Relaxed surfaces of AlMo6S8 (P1)

Miller indices refer to the conventional cell with roughly a = 6.5 Å, b = 6.5 Å, c = 6.5 Å, alpha = 95.3°, beta = 95.3°, gamma = 95.3°. A slab's termination, or an adsorbate's site, needn't be the most stable one. Unless it was free, the lattice is the bulk crystal's, which may come from another functional.

A (1-10) slab (2 Al, 12 Mo and 16 S atoms), relaxed in RPBE with the first 13 atoms held:
30
Lattice="6.6725 0 0 1.3352 8.6057 0 0 0 25.1654" pbc="T T F"
Mo 5.82 4.053 10.772
Mo 3.48 2.697 11.003
Al 7.386 8.214 11.094
S 5.824 6.463 11.245
Mo 3.537 5.295 11.666
S 1.525 3.909 11.76
S 2.673 0.639 12.246
S 4.787 3.632 12.92
S 5.97 0.374 13.328
Mo 5.202 7.562 13.53
S 3.037 6.439 13.882
Mo 3.975 1.555 14.159
Mo 1.654 0.194 14.418
S 3.297 5.081 7.324
S 6.488 4.691 8.417
Mo 4.425 3.342 8.611
S 2.343 2.125 8.931
Mo 4.52 5.848 9.251
Mo 2.203 4.481 9.435
S 5.576 1.651 10.087
S 2.385 6.901 10.137
Al 6.296 3.57 14.832
S 1.799 2.625 15.063
S 6.295 5.913 15.101
Mo 6.55 8.379 15.764
Mo 4.261 7.05 15.944
S 5.161 2.191 16.347
Mo 2.961 0.977 16.554
S 2.285 8.205 16.774
S 5.466 7.929 17.887

A (1-10) slab with H added as an adsorbate (2 Al, 1 H, 12 Mo and 16 S atoms), relaxed in RPBE with the first 21 atoms held:
31
Lattice="6.6725 0 0 1.3352 8.6057 0 0 0 25.1654" pbc="T T F"
S 3.297 5.081 6.074
S 6.488 4.691 7.167
Mo 4.425 3.342 7.361
S 2.343 2.125 7.681
Mo 4.52 5.848 8.001
Mo 2.203 4.481 8.185
S 5.576 1.651 8.837
S 2.385 6.901 8.887
Mo 5.82 4.053 9.522
Mo 3.48 2.697 9.753
Al 7.386 8.214 9.844
S 5.824 6.463 9.995
Mo 3.537 5.295 10.416
S 1.525 3.909 10.51
S 2.673 0.639 10.996
S 4.787 3.632 11.67
S 5.97 0.374 12.078
Mo 5.202 7.562 12.28
S 3.037 6.439 12.632
Mo 3.975 1.555 12.909
Mo 1.654 0.194 13.168
S 6.23 5.912 13.752
S 2.03 2.729 13.923
Al 4.078 4.172 14.091
Mo 6.47 8.308 14.5
Mo 4.215 6.915 14.709
S 5.042 2.237 15.109
Mo 2.963 0.942 15.325
H 3.717 5.201 15.443
S 2.228 8.175 15.485
S 5.345 7.834 16.657

A (1-10) slab with H added as an adsorbate (2 Al, 1 H, 12 Mo and 16 S atoms), relaxed in RPBE with the first 22 atoms held:
31
Lattice="6.6725 0 0 1.3352 8.6057 0 0 0 25.1654" pbc="T T F"
S 5.466 7.929 6.028
S 2.285 8.205 7.141
Mo 2.961 0.977 7.362
S 5.161 2.191 7.569
Mo 4.261 7.05 7.972
Mo 6.55 8.379 8.152
S 6.295 5.913 8.814
S 1.799 2.625 8.852
Al 6.296 3.57 9.083
Mo 1.654 0.194 9.497
Mo 3.975 1.555 9.756
S 3.037 6.439 10.033
Mo 5.202 7.562 10.385
S 5.97 0.374 10.587
S 4.787 3.632 10.996
S 2.673 0.639 11.67
S 1.525 3.909 12.155
Mo 3.537 5.295 12.249
S 5.824 6.463 12.671
Al 7.386 8.214 12.822
Mo 3.48 2.697 12.912
Mo 5.82 4.053 13.144
S 5.592 1.647 13.829
S 2.381 6.882 13.8
Mo 2.225 4.469 14.425
Mo 4.519 5.845 14.653
S 2.356 2.116 15.006
Mo 4.434 3.298 15.289
S 6.493 4.665 15.505
H 2.158 5.074 16.706
S 3.544 5.048 16.776
